IAtCl2 (P-1)

IAtCl2 was modelled from IBrCl2 (P-1; itself a constructed crystal) by replacing Br by At.

We optimised the atoms and lattice with plane-wave r2SCAN+D3(BJ) in our DFT code, keeping the symmetry. For comparison we relaxed it with the hybrid HSE06+D3(BJ) (our DFT code) and rVV10 (our DFT code).

Computing times, on virtual CPUs of a shared AMD EPYC server
Method | k-points | One run
r2SCAN+D3(BJ) (our DFT code) | 5×5×3 | 2.7 min on 1 CPU
r2SCAN+D3(BJ) (VASP) | 5×5×3 | not given
rVV10 (our DFT code) | 5×5×3 | 2 min on 1 CPU
MVS (VASP) | 5×5×3 | not given
r2SCAN+D4 (VASP) | 5×5×3 | not given
HISS+SOC (our DFT code) | 3×3×2 | 6.7 min on 8 CPUs
HSE06+D3(BJ) (our DFT code) | 3×3×2 | 96 s on 2 CPUs
One run is the wall time to compute the 8-atom cell from scratch, at fixed geometry with those k-points, plus any analysis of its bands, orbitals and charges, which differs between methods. Semilocal runs correct the energies, forces and stresses of HISS+SOC (our DFT code) and HSE06+D3(BJ) (our DFT code) for a coarse k-mesh, and a single run's time leaves them out.

Spin-orbit coupling is left out of the properties listed below, though the crystal holds I. The formation energy's elemental references include the I2 molecule. Spin-orbit coupling splits the 6p bands of At by 2 eV or more, so the gaps, masses and densities of states of a method without it are rough. HSE06+D3(BJ) (our DFT code): In tests on layered crystals, this functional made a layer's own lattice about 1% too small, and put the layers about 3% too close. The HSE06+D3(BJ) k-mesh is coarse, which can put its gap about 0.05 eV off.

data_IAtCl2
_symmetry_space_group_name_H-M 'P-1'
_symmetry_Int_Tables_number 2
_cell_length_a 5.442
_cell_length_b 5.766
_cell_length_c 9.466
_cell_angle_alpha 77.92
_cell_angle_beta 80.74
_cell_angle_gamma 81.85
loop_
_atom_site_label
_atom_site_fract_x
_atom_site_fract_y
_atom_site_fract_z
Cl1 0.9117 0.2165 0.143
Cl2 0.5051 0.7917 0.1757
At1 0.3195 0.2185 0.4439
I1 0.2092 0.511 0.166

At 0 K, rVV10 finds no imaginary vibration at the zone centre.

Band gap (eV): r2SCAN+D3(BJ) gives 0.69, HSE06+D3(BJ) gives 1.19, rVV10 gives 0.29
Formation energy (eV/atom): r2SCAN+D3(BJ) gives −0.392, HSE06+D3(BJ) gives −0.369, rVV10 gives −0.432
Volume per atom (Å³): r2SCAN+D3(BJ) gives 35.61, HSE06+D3(BJ) gives 33.69, rVV10 gives 34.84
Bulk modulus (GPa): r2SCAN+D3(BJ) gives 10, HSE06+D3(BJ) gives 12, rVV10 gives 14

In r2SCAN+D3(BJ) the gap is nearly direct; the valence edge is mainly At p and Cl p; the conduction edge is mainly At p and I p. The hybrid HISS+SOC in our DFT code disagrees on the band gap, giving 1.53 eV.